Relaxed structures from a DFT study of Cl substituting for Ru at the Σ5 (210)[001] symmetric tilt grain boundary in CsCl-type RuAl

They can include metastable forms and reference structures, such as a clean host or a free molecule. Learned potentials proposed many of the starting structures, and made any amorphous part.

A periodic cell (Al102ClRu101), relaxed in r2SCAN with the first 36 atoms held:
204
Lattice="8.9491 0 0 0 13.3405 0 0 0 23.1187" pbc="T T T"
Al 1.492 8.792 0.239
Al 4.475 8.792 0.239
Al 7.458 8.792 0.239
Ru 0 10.866 0.193
Ru 2.983 10.866 0.193
Ru 5.966 10.866 0.193
Al 1.492 2.019 0.323
Al 4.475 2.019 0.323
Al 7.458 2.019 0.323
Ru 0 4.009 0.529
Ru 2.983 4.009 0.529
Ru 5.966 4.009 0.529
Al 1.492 5.805 1.626
Al 4.475 5.805 1.626
Al 7.458 5.805 1.626
Al 1.492 12.457 1.63
Al 4.475 12.457 1.63
Al 7.458 12.457 1.63
Ru 0 7.885 1.984
Ru 2.983 7.885 1.984
Ru 5.966 7.885 1.984
Al 1.492 3.628 21.249
Al 4.475 3.628 21.249
Al 7.458 3.628 21.249
Ru 0 8.159 21.508
Ru 2.983 8.159 21.508
Ru 5.966 8.159 21.508
Ru 0 1.497 21.608
Ru 2.983 1.497 21.608
Ru 5.966 1.497 21.608
Al 1.492 12.789 22.153
Al 4.475 12.789 22.153
Al 7.458 12.789 22.153
Ru 1.492 6.187 22.344
Ru 4.475 6.187 22.344
Ru 7.458 6.187 22.344
Ru 0 1.163 2.044
Ru 2.984 1.163 2.042
Ru 5.966 1.163 2.042
Al 1.491 3.22 2.703
Al 4.475 3.222 2.698
Al 7.46 3.22 2.702
Al 1.492 9.861 2.728
Al 4.475 9.861 2.725
Al 7.458 9.861 2.729
Ru 0.001 5.166 3.455
Ru 2.982 5.167 3.453
Ru 5.97 5.168 3.451
Ru 0.001 11.795 3.458
Ru 2.983 11.793 3.454
Ru 5.966 11.793 3.453
Al 4.475 7.198 4.048
Al 1.493 0.49 4.082
Al 4.475 0.489 4.08
Al 7.456 0.49 4.08
Al 1.493 7.196 4.055
Al 7.459 7.197 4.055
Ru 0.001 2.484 4.684
Ru 2.988 2.489 4.678
Ru 5.965 2.487 4.678
Ru 0.001 9.164 4.709
Ru 2.986 9.165 4.708
Ru 5.964 9.164 4.707
Al 1.49 4.458 5.428
Al 4.486 4.465 5.409
Al 7.455 4.458 5.429
Al 1.491 11.098 5.506
Al 4.475 11.098 5.506
Al 7.457 11.096 5.506
Ru 0.001 6.499 6.045
Ru 2.992 6.5 6.041
Ru 5.962 6.501 6.04
Ru 2.985 13.122 6.055
Ru 5.967 13.117 6.053
Ru 8.945 13.119 6.056
Al 1.518 1.824 6.648
Al 4.483 1.806 6.661
Al 7.426 1.82 6.653
Al 1.499 8.485 6.678
Al 4.476 8.482 6.69
Al 7.45 8.484 6.675
Ru 3.02 3.807 7.376
Ru 5.952 3.8 7.409
Ru 8.937 3.779 7.409
Ru 2.986 10.379 7.531
Ru 5.964 10.378 7.534
Ru 8.945 10.383 7.536
Al 1.512 5.81 7.944
Al 7.439 5.813 7.945
Al 4.486 5.821 7.98
Al 1.499 12.437 8.002
Al 7.442 12.45 8.019
Al 4.473 12.467 8.008
Ru 8.942 1.141 8.617
Ru 2.989 1.168 8.688
Ru 5.955 1.154 8.688
Ru 2.977 7.782 8.795
Ru 5.978 7.78 8.798
Ru 8.945 7.799 8.758
Al 1.548 3.146 9.271
Al 4.484 3.1 9.433
Al 7.426 3.09 9.386
Al 1.477 9.715 9.673
Al 4.476 9.673 9.686
Al 7.463 9.701 9.685
Ru 8.946 5.202 9.904
Ru 2.978 5.184 9.953
Ru 6.002 5.182 9.975
Ru 3.002 11.787 10.027
Ru 5.943 11.797 10.021
Ru 8.93 11.852 10.059
Al 1.546 0.393 10.426
Al 7.38 0.494 10.541
Al 4.468 0.523 10.567
Ru 1.447 7.197 10.766
Ru 4.483 7.151 10.782
Ru 7.501 7.162 10.775
Cl 0.681 2.133 11.74
Ru 5.978 2.409 11.693
Ru 3.026 2.511 11.701
Al 4.491 4.549 11.803
Al 7.541 4.452 11.806
Al 1.462 4.695 11.805
Al 1.494 11.329 11.885
Al 4.481 11.307 11.889
Al 7.428 11.325 11.885
Ru 2.978 9.327 12.09
Ru 5.965 9.321 12.099
Ru 8.947 9.341 12.109
Al 4.461 0.882 13.194
Al 7.429 0.87 13.216
Al 1.491 7.533 13.194
Al 4.476 7.522 13.187
Al 7.463 7.542 13.192
Al 1.513 0.761 13.354
Ru 5.991 5.454 13.529
Ru 2.991 5.443 13.566
Ru 8.943 5.481 13.586
Ru 2.993 12.147 13.632
Ru 5.946 12.157 13.639
Ru 8.929 12.181 13.604
Al 4.482 3.494 14.329
Al 1.491 10.121 14.285
Al 4.476 10.104 14.283
Al 7.449 10.121 14.286
Al 1.493 3.53 14.424
Al 7.46 3.496 14.365
Ru 5.963 1.539 15.042
Ru -0.001 8.193 15.046
Ru 2.984 8.169 15.03
Ru 5.967 8.172 15.031
Ru 8.938 1.524 15.136
Ru 2.985 1.552 15.054
Al 1.493 6.146 15.638
Al 4.484 6.143 15.62
Al 7.454 6.146 15.634
Al 1.497 12.811 15.705
Al 4.471 12.843 15.678
Al 7.443 12.823 15.672
Ru 2.998 4.184 16.327
Ru 5.962 4.18 16.308
Ru 8.942 4.162 16.331
Ru 2.987 10.837 16.281
Ru 5.961 10.839 16.282
Ru 8.944 10.846 16.286
Al 1.498 8.875 17.022
Al 4.475 8.871 17.019
Al 7.451 8.874 17.024
Al 1.515 2.237 17.13
Al 4.48 2.228 17.102
Al 7.428 2.236 17.127
Ru 0 6.833 17.622
Ru 2.986 6.832 17.623
Ru 5.966 6.833 17.623
Ru 2.986 0.2 17.659
Ru 5.964 0.197 17.656
Ru 8.943 0.194 17.667
Al 1.493 4.847 18.288
Al 4.48 4.85 18.291
Al 7.453 4.847 18.288
Al 1.495 11.514 18.273
Al 4.474 11.514 18.273
Al 7.451 11.513 18.273
Ru 0 9.541 19.008
Ru 2.985 9.54 19.009
Ru 5.964 9.54 19.009
Ru 0 2.938 19.132
Ru 2.989 2.941 19.133
Ru 5.962 2.94 19.13
Al 1.493 7.517 19.531
Al 4.475 7.517 19.533
Al 7.457 7.518 19.532
Al 1.493 0.855 19.609
Al 4.476 0.853 19.608
Al 7.453 0.855 19.61
Ru 0 12.17 20.292
Ru 2.983 12.17 20.293
Ru 5.966 12.169 20.293
Ru 0 5.555 20.369
Ru 2.983 5.554 20.372
Ru 5.967 5.554 20.372
Al 1.492 10.256 21.027
Al 4.474 10.256 21.029
Al 7.457 10.256 21.027

A periodic cell (Al102ClRu101), relaxed in r2SCAN with the first 36 atoms held:
204
Lattice="8.9491 0 0 0 13.3405 0 0 0 23.1187" pbc="T T T"
Al 1.492 8.792 0.239
Al 4.475 8.792 0.239
Al 7.458 8.792 0.239
Ru 0 10.866 0.193
Ru 2.983 10.866 0.193
Ru 5.966 10.866 0.193
Al 1.492 2.019 0.323
Al 4.475 2.019 0.323
Al 7.458 2.019 0.323
Ru 0 4.009 0.529
Ru 2.983 4.009 0.529
Ru 5.966 4.009 0.529
Al 1.492 5.805 1.626
Al 4.475 5.805 1.626
Al 7.458 5.805 1.626
Al 1.492 12.457 1.63
Al 4.475 12.457 1.63
Al 7.458 12.457 1.63
Ru 0 7.885 1.984
Ru 2.983 7.885 1.984
Ru 5.966 7.885 1.984
Al 1.492 3.628 21.249
Al 4.475 3.628 21.249
Al 7.458 3.628 21.249
Ru 0 8.159 21.508
Ru 2.983 8.159 21.508
Ru 5.966 8.159 21.508
Ru 0 1.497 21.608
Ru 2.983 1.497 21.608
Ru 5.966 1.497 21.608
Al 1.492 12.789 22.153
Al 4.475 12.789 22.153
Al 7.458 12.789 22.153
Ru 1.492 6.187 22.344
Ru 4.475 6.187 22.344
Ru 7.458 6.187 22.344
Ru 0.001 1.167 2.041
Ru 2.982 1.168 2.038
Ru 5.972 1.168 2.035
Al 1.489 3.221 2.709
Al 4.478 3.222 2.71
Al 7.464 3.223 2.707
Al 4.477 9.85 2.755
Al 7.465 9.85 2.76
Al 1.488 9.851 2.757
Ru 2.988 11.793 3.45
Ru 0.002 5.172 3.467
Ru 2.984 5.168 3.464
Ru 5.97 5.17 3.465
Ru 0 11.795 3.456
Ru 5.969 11.791 3.453
Al 4.497 0.522 4.028
Al 1.478 0.496 4.072
Al 7.465 0.494 4.075
Al 1.486 7.201 4.069
Al 4.477 7.198 4.065
Al 7.469 7.202 4.069
Ru 0 2.486 4.702
Ru 2.983 2.492 4.69
Ru 5.981 2.495 4.694
Ru 2.981 9.157 4.74
Ru 5.977 9.157 4.742
Ru 0.002 9.171 4.773
Al 4.48 4.46 5.443
Al 1.486 4.458 5.451
Al 7.468 4.46 5.452
Al 1.504 11.111 5.484
Al 4.486 11.078 5.509
Al 7.449 11.105 5.517
Ru 5.941 13.142 6.024
Ru 3.05 13.158 5.971
Ru 0.001 6.502 6.079
Ru 2.98 6.497 6.057
Ru 5.979 6.503 6.059
Ru 8.941 13.127 6.082
Al 1.49 1.81 6.678
Al 4.491 1.838 6.674
Al 7.465 1.801 6.703
Al 4.48 8.478 6.706
Al 1.479 8.481 6.752
Al 7.479 8.503 6.758
Ru 8.948 3.75 7.441
Ru 2.983 3.778 7.423
Ru 5.98 3.779 7.427
Ru 2.976 10.391 7.56
Ru 5.958 10.401 7.585
Ru 0.035 10.48 7.584
Al 1.682 12.565 7.793
Al 4.484 5.77 7.947
Al 7.318 12.507 7.947
Al 1.474 5.801 7.98
Al 7.476 5.805 7.978
Al 4.469 12.483 8.012
Ru 2.995 1.174 8.708
Ru 5.955 1.158 8.718
Ru 0.029 1.072 8.793
Ru 3.026 7.709 8.797
Ru 5.941 7.736 8.809
Ru 8.942 7.801 8.909
Al 1.466 3.103 9.423
Al 7.486 3.058 9.449
Al 4.487 3.086 9.451
Cl 0.398 11.975 9.625
Al 1.628 9.514 9.737
Al 7.346 9.635 9.697
Al 4.458 9.672 9.71
Ru 2.99 5.129 9.941
Ru 5.97 5.132 9.935
Ru 8.943 5.174 9.967
Ru 5.914 11.83 10.08
Ru 2.864 11.87 10.052
Al 4.471 0.563 10.605
Al 7.315 0.591 10.643
Al 1.677 0.76 10.692
Ru 1.581 7.077 10.845
Ru 4.478 7.094 10.802
Ru 7.358 7.098 10.837
Ru 8.948 2.41 11.749
Ru 5.952 2.491 11.781
Al 1.474 4.53 11.803
Al 7.46 4.524 11.806
Al 4.49 4.575 11.803
Al 7.532 11.323 11.83
Ru 3.01 2.539 11.861
Al 1.407 11.277 11.93
Al 4.416 11.335 11.887
Ru 8.929 9.216 11.972
Ru 2.96 9.355 12.103
Ru 5.954 9.371 12.09
Al 1.465 0.852 13.232
Al 4.467 0.855 13.204
Al 7.459 0.861 13.208
Al 1.502 7.534 13.214
Al 7.421 7.536 13.21
Al 4.468 7.551 13.188
Ru 2.974 5.457 13.54
Ru 8.943 5.458 13.546
Ru 5.97 5.458 13.55
Ru 2.947 12.154 13.622
Ru 5.968 12.154 13.573
Ru 8.927 12.143 13.668
Al 1.495 3.464 14.291
Al 4.464 3.467 14.28
Al 7.449 3.469 14.305
Al 1.497 10.102 14.311
Al 4.471 10.126 14.283
Al 7.426 10.111 14.268
Ru 2.978 1.529 15.03
Ru 5.959 1.531 15.027
Ru 8.936 1.526 15.05
Ru 2.983 8.165 15.041
Ru 5.953 8.168 15.041
Ru 8.937 8.175 15.034
Al 1.488 6.13 15.622
Al 4.468 6.125 15.617
Al 7.453 6.129 15.627
Al 4.473 12.829 15.646
Al 1.495 12.835 15.686
Al 7.426 12.835 15.674
Ru 2.98 4.161 16.281
Ru 5.958 4.161 16.281
Ru 8.948 4.159 16.279
Ru 2.983 10.844 16.285
Ru 5.958 10.842 16.276
Ru 8.936 10.83 16.278
Al 1.492 8.874 17.02
Al 4.469 8.874 17.024
Al 7.446 8.872 17.021
Al 1.492 2.221 17.09
Al 4.469 2.223 17.084
Al 7.447 2.224 17.092
Ru 2.984 0.199 17.648
Ru 5.955 0.2 17.646
Ru 8.941 0.199 17.646
Ru 2.98 6.824 17.617
Ru 5.961 6.824 17.617
Ru 8.946 6.829 17.615
Al 1.487 4.838 18.262
Al 4.471 4.837 18.264
Al 7.457 4.838 18.26
Al 1.486 11.514 18.267
Al 4.472 11.515 18.271
Al 7.452 11.515 18.269
Ru 2.98 9.539 19.007
Ru 5.962 9.539 19.006
Ru 8.945 9.536 19.005
Ru 2.981 2.938 19.115
Ru 5.963 2.938 19.116
Ru 8.947 2.937 19.114
Al 1.49 7.513 19.529
Al 4.473 7.512 19.53
Al 7.455 7.513 19.528
Al 1.489 0.854 19.599
Al 4.472 0.856 19.604
Al 7.454 0.855 19.601
Ru 2.981 12.17 20.29
Ru 5.965 12.171 20.29
Ru 8.948 12.171 20.289
Ru 2.982 5.549 20.365
Ru 5.966 5.549 20.365
Ru 8.948 5.551 20.363
Al 1.489 10.256 21.026
Al 4.473 10.257 21.028
Al 7.457 10.256 21.026

A periodic cell (Al102ClRu101), relaxed in r2SCAN with the first 36 atoms held:
204
Lattice="8.9491 0 0 0 13.3405 0 0 0 23.1187" pbc="T T T"
Al 1.492 8.792 0.239
Al 4.475 8.792 0.239
Al 7.458 8.792 0.239
Ru 0 10.866 0.193
Ru 2.983 10.866 0.193
Ru 5.966 10.866 0.193
Al 1.492 2.019 0.323
Al 4.475 2.019 0.323
Al 7.458 2.019 0.323
Ru 0 4.009 0.529
Ru 2.983 4.009 0.529
Ru 5.966 4.009 0.529
Al 1.492 5.805 1.626
Al 4.475 5.805 1.626
Al 7.458 5.805 1.626
Al 1.492 12.457 1.63
Al 4.475 12.457 1.63
Al 7.458 12.457 1.63
Ru 0 7.885 1.984
Ru 2.983 7.885 1.984
Ru 5.966 7.885 1.984
Al 1.492 3.628 21.249
Al 4.475 3.628 21.249
Al 7.458 3.628 21.249
Ru 0 8.159 21.508
Ru 2.983 8.159 21.508
Ru 5.966 8.159 21.508
Ru 0 1.497 21.608
Ru 2.983 1.497 21.608
Ru 5.966 1.497 21.608
Al 1.492 12.789 22.153
Al 4.475 12.789 22.153
Al 7.458 12.789 22.153
Ru 1.492 6.187 22.344
Ru 4.475 6.187 22.344
Ru 7.458 6.187 22.344
Ru 0 1.165 2.047
Ru 2.983 1.165 2.047
Ru 5.966 1.165 2.047
Al 1.49 3.219 2.71
Al 4.473 3.218 2.71
Al 7.458 3.219 2.71
Al 1.489 9.856 2.742
Al 4.473 9.855 2.743
Al 7.459 9.856 2.741
Ru 2.982 5.165 3.463
Ru 5.965 5.165 3.463
Ru 8.948 5.168 3.465
Ru -0.001 11.793 3.458
Ru 2.982 11.793 3.458
Ru 5.966 11.793 3.457
Al 1.49 0.493 4.085
Al 4.473 0.492 4.085
Al 7.456 0.492 4.085
Al 1.488 7.198 4.059
Al 4.473 7.198 4.059
Al 7.457 7.199 4.059
Ru 2.981 2.488 4.698
Ru 5.964 2.488 4.698
Ru 8.947 2.488 4.699
Ru 2.978 9.162 4.725
Ru 5.968 9.162 4.724
Ru 8.947 9.163 4.728
Al 1.487 4.458 5.445
Al 4.472 4.457 5.444
Al 7.457 4.458 5.445
Al 1.49 11.104 5.512
Al 4.472 11.104 5.506
Al 7.455 11.104 5.512
Ru 2.977 6.501 6.052
Ru 5.967 6.5 6.051
Ru 8.945 6.505 6.058
Ru 2.982 13.129 6.062
Ru 5.961 13.13 6.061
Ru 8.947 13.129 6.06
Al 1.487 1.812 6.688
Al 4.471 1.814 6.688
Al 7.456 1.812 6.688
Al 1.48 8.487 6.72
Al 4.475 8.482 6.696
Al 7.459 8.489 6.72
Ru 2.976 3.788 7.427
Ru 5.966 3.787 7.427
Ru 8.945 3.791 7.427
Ru 2.987 10.39 7.535
Ru 5.954 10.393 7.533
Ru 8.945 10.405 7.534
Al 1.477 5.821 7.971
Al 4.474 5.802 7.955
Al 7.46 5.82 7.973
Al 1.496 12.475 8.015
Al 4.47 12.476 8.02
Al 7.446 12.477 8.011
Ru 8.944 1.148 8.703
Ru 2.979 1.156 8.708
Ru 5.961 1.155 8.708
Ru 2.995 7.763 8.802
Ru 5.953 7.762 8.813
Ru 8.938 7.794 8.861
Al 1.471 3.065 9.443
Al 4.472 3.057 9.444
Al 7.466 3.066 9.443
Al 1.514 9.713 9.632
Al 7.424 9.712 9.628
Al 4.469 9.693 9.673
Ru 2.985 5.134 9.931
Ru 5.955 5.139 9.935
Ru 8.942 5.18 9.95
Ru 2.981 11.833 10.031
Ru 5.961 11.832 10.028
Ru 8.936 11.836 10.01
Al 1.489 0.53 10.573
Al 4.469 0.534 10.582
Al 7.449 0.53 10.574
Ru 1.572 7.11 10.779
Ru 4.468 7.104 10.793
Ru 7.364 7.119 10.824
Ru 8.941 2.409 11.696
Ru 2.974 2.458 11.726
Ru 5.964 2.462 11.727
Al 1.468 4.511 11.785
Al 4.465 4.52 11.792
Al 7.465 4.517 11.786
Ru 8.933 9.225 11.837
Al 1.457 11.318 11.834
Al 4.478 11.307 11.851
Al 7.464 11.293 11.85
Ru 5.958 9.326 12.1
Ru 2.951 9.355 12.102
Al 1.449 7.531 13.144
Al 1.472 0.878 13.169
Al 4.482 0.909 13.172
Al 7.456 0.873 13.171
Al 4.423 7.547 13.181
Al 7.478 7.564 13.235
Ru 2.957 5.458 13.526
Ru 5.96 5.471 13.515
Ru 8.935 5.465 13.529
Ru 2.99 12.216 13.541
Ru 8.938 12.13 13.604
Ru 5.96 12.184 13.568
Al 7.344 10.166 14.241
Al 1.618 10.264 14.197
Al 1.488 3.455 14.291
Al 4.477 3.477 14.285
Al 7.439 3.469 14.288
Al 4.453 10.14 14.257
Ru 2.978 1.532 15.006
Ru 5.969 1.53 15.011
Ru 8.941 1.525 15.003
Ru 2.88 8.178 15.05
Ru 5.902 8.167 15.029
Cl 0.357 8.366 15.51
Al 1.565 5.96 15.609
Al 4.455 6.099 15.603
Al 7.388 6.066 15.598
Al 1.487 12.837 15.636
Al 7.459 12.815 15.644
Al 4.478 12.856 15.631
Ru 3.007 4.111 16.298
Ru 5.951 4.139 16.287
Ru 8.934 4.161 16.263
Ru 0.027 10.754 16.254
Ru 5.949 10.842 16.258
Ru 2.988 10.865 16.265
Al 4.462 8.891 17.046
Al 1.471 2.201 17.073
Al 4.483 2.19 17.087
Al 7.467 2.202 17.075
Al 7.3 8.928 17.131
Al 1.696 8.981 17.272
Ru 8.947 0.148 17.616
Ru 2.979 0.196 17.629
Ru 5.971 0.192 17.631
Ru 2.974 6.817 17.607
Ru 5.959 6.832 17.585
Ru 0.027 6.895 17.552
Al 1.476 4.828 18.255
Al 4.482 4.827 18.276
Al 7.47 4.852 18.25
Al 1.501 11.524 18.283
Al 4.483 11.549 18.264
Al 7.449 11.51 18.261
Ru 8.938 9.54 19.003
Ru 2.979 2.932 19.108
Ru 5.976 2.934 19.108
Ru 8.945 2.922 19.097
Ru 3.057 9.573 19.108
Ru 5.928 9.558 19.062
Al 1.497 7.517 19.543
Al 4.483 7.48 19.533
Al 7.449 7.513 19.519
Al 1.486 0.853 19.588
Al 4.475 0.858 19.593
Al 7.464 0.851 19.587
Ru 8.946 5.58 20.326
Ru -0.001 12.172 20.291
Ru 2.984 12.178 20.295
Ru 5.971 12.179 20.291
Ru 2.98 5.546 20.363
Ru 5.972 5.548 20.364
Al 1.477 10.264 21.043
Al 7.465 10.261 21.039
Al 4.491 10.287 21.104

A slab (Al102ClRu101, net moment 1.7 μB), relaxed in r2SCAN with the first 36 atoms held:
204
Lattice="8.9491 0 0 0 13.3405 0 0 0 34.93" pbc="T T F"
Al 1.495 3.651 14.6
Al 4.478 3.651 14.6
Al 7.461 3.651 14.6
Ru 0.003 8.196 14.879
Ru 2.986 8.196 14.879
Ru 5.969 8.196 14.879
Ru 0.003 1.522 14.97
Ru 2.986 1.522 14.97
Ru 5.969 1.522 14.97
Al 1.495 12.817 15.51
Al 4.478 12.817 15.51
Al 7.461 12.817 15.51
Ru 1.495 6.225 15.707
Ru 4.478 6.225 15.707
Ru 7.461 6.225 15.707
Ru 0.003 10.901 16.637
Ru 2.986 10.901 16.637
Ru 5.969 10.901 16.637
Al 1.495 8.833 16.731
Al 4.478 8.833 16.731
Al 7.461 8.833 16.731
Al 1.495 2.046 16.805
Al 4.478 2.046 16.805
Al 7.461 2.046 16.805
Ru 0.003 4.036 16.999
Ru 2.986 4.036 16.999
Ru 5.969 4.036 16.999
Al 1.495 5.83 18.106
Al 4.478 5.83 18.106
Al 7.461 5.83 18.106
Al 1.495 12.474 18.094
Al 4.478 12.474 18.094
Al 7.461 12.474 18.094
Ru 0.003 7.904 18.471
Ru 2.986 7.904 18.471
Ru 5.969 7.904 18.471
Cl 7.27 5.948 4.838
Al 1.489 0.705 6.53
Al 4.473 0.703 6.534
Al 7.468 0.695 6.533
Al 4.438 7.388 6.537
Al 7.503 7.382 6.522
Al 1.478 7.202 6.581
Ru 5.968 5.405 6.973
Ru 0.009 12.148 7.033
Ru 2.985 12.154 7.018
Ru 5.962 12.155 7.019
Ru 3.049 5.444 7.055
Al 1.509 3.565 7.747
Al 1.51 10.203 7.698
Al 4.466 10.194 7.705
Al 7.456 10.212 7.689
Al 4.492 3.493 7.784
Al 7.429 3.52 7.786
Ru 0.011 8.213 8.229
Ru 5.977 8.214 8.237
Ru 5.969 1.549 8.332
Ru 0.006 1.594 8.299
Ru 2.978 1.565 8.329
Ru 2.972 8.209 8.316
Al 1.513 6.162 9.025
Al 4.494 6.175 9.023
Al 7.444 6.17 8.973
Al 1.494 12.864 9.025
Al 4.472 12.855 9.024
Al 7.465 12.861 9.024
Ru 2.975 4.18 9.715
Ru 5.969 4.191 9.712
Ru 8.946 4.185 9.685
Ru 0.004 10.87 9.671
Ru 2.983 10.866 9.677
Ru 5.971 10.862 9.665
Al 1.493 8.878 10.335
Al 4.482 8.878 10.322
Al 7.458 8.877 10.317
Al 1.494 2.223 10.418
Al 4.479 2.233 10.425
Al 7.453 2.221 10.418
Ru 8.946 6.853 10.938
Ru 0.002 0.223 11.003
Ru 2.987 0.224 11.001
Ru 5.966 0.219 10.999
Ru 2.993 6.859 10.991
Ru 5.972 6.867 10.974
Al 1.495 11.546 11.64
Al 4.48 11.543 11.637
Al 7.458 11.545 11.637
Al 1.493 4.878 11.658
Al 4.479 4.87 11.656
Al 7.456 4.878 11.653
Ru 0.001 9.561 12.336
Ru 2.986 9.557 12.338
Ru 5.971 9.558 12.336
Ru 0.002 2.951 12.469
Ru 2.984 2.957 12.475
Ru 5.973 2.957 12.473
Al 1.483 7.552 12.885
Al 4.483 7.556 12.896
Al 7.468 7.553 12.886
Al 1.495 0.888 12.958
Al 4.479 0.889 12.958
Al 7.459 0.887 12.958
Ru 0.003 12.206 13.643
Ru 2.987 12.206 13.644
Ru 5.969 12.204 13.645
Ru 0.002 5.59 13.731
Ru 2.986 5.592 13.731
Ru 5.971 5.592 13.731
Al 1.494 10.281 14.36
Al 4.478 10.281 14.362
Al 7.461 10.281 14.362
Ru 0.003 1.187 18.531
Ru 2.987 1.187 18.533
Ru 5.969 1.187 18.533
Al 1.495 3.24 19.197
Al 4.478 3.24 19.198
Al 7.461 3.24 19.197
Al 1.495 9.863 19.255
Al 4.478 9.864 19.253
Al 7.46 9.863 19.254
Ru 0.004 5.19 19.944
Ru 2.986 5.19 19.944
Ru 5.97 5.19 19.943
Ru 0.004 11.814 19.919
Ru 2.986 11.814 19.919
Ru 5.97 11.814 19.918
Al 1.495 0.504 20.576
Al 4.478 0.503 20.578
Al 7.461 0.504 20.577
Al 1.495 7.21 20.563
Al 4.478 7.21 20.562
Al 7.461 7.21 20.562
Ru 0.003 2.506 21.188
Ru 2.986 2.505 21.188
Ru 5.97 2.506 21.188
Ru 0.002 9.168 21.229
Ru 2.989 9.169 21.229
Ru 5.969 9.168 21.23
Al 1.495 4.488 21.914
Al 4.479 4.487 21.914
Al 7.46 4.488 21.914
Al 1.495 11.144 21.946
Al 4.479 11.144 21.946
Al 7.461 11.144 21.946
Ru 0.002 6.517 22.576
Ru 2.988 6.516 22.575
Ru 5.969 6.516 22.573
Ru 0.004 13.147 22.566
Ru 2.986 13.147 22.566
Ru 5.97 13.147 22.566
Al 1.495 1.827 23.182
Al 4.48 1.826 23.181
Al 7.459 1.826 23.181
Al 1.496 8.498 23.22
Al 4.482 8.495 23.233
Al 7.456 8.495 23.23
Ru 0.002 3.82 23.885
Ru 2.989 3.82 23.885
Ru 5.969 3.822 23.887
Ru 0.004 10.452 23.942
Ru 2.987 10.452 23.942
Ru 5.97 10.454 23.944
Al 1.496 5.826 24.503
Al 4.482 5.832 24.51
Al 7.456 5.83 24.509
Al 1.496 12.466 24.57
Al 4.479 12.463 24.568
Al 7.461 12.463 24.568
Ru 0.001 1.121 25.169
Ru 2.991 1.12 25.17
Ru 5.969 1.118 25.172
Ru 0.013 7.797 25.36
Ru 2.977 7.796 25.365
Ru 5.972 7.791 25.381
Al 1.498 3.061 25.828
Al 4.487 3.073 25.835
Al 7.451 3.07 25.834
Al 1.496 9.877 25.922
Al 4.478 9.86 25.924
Al 7.463 9.863 25.924
Ru 0.007 5.1 26.47
Ru 2.982 5.107 26.474
Ru 5.971 5.135 26.498
Ru 0.002 11.911 26.662
Ru 2.992 11.91 26.661
Ru 5.97 11.903 26.663
Al 1.497 0.567 27.178
Al 4.482 0.569 27.184
Al 7.458 0.569 27.183
Ru 1.482 7.079 27.325
Ru 4.428 7.085 27.335
Ru 7.526 7.084 27.333
Ru 0.005 2.545 27.847
Ru 2.987 2.545 27.849
Ru 5.97 2.546 27.858
Ru 0.019 9.136 27.891
Ru 2.97 9.129 27.889
Ru 5.974 9.091 27.879
Al 1.495 4.474 28.374
Al 4.473 4.477 28.381
Al 7.468 4.476 28.381
Al 4.484 11.034 28.425
Al 7.456 11.041 28.426
Al 1.498 11.071 28.432
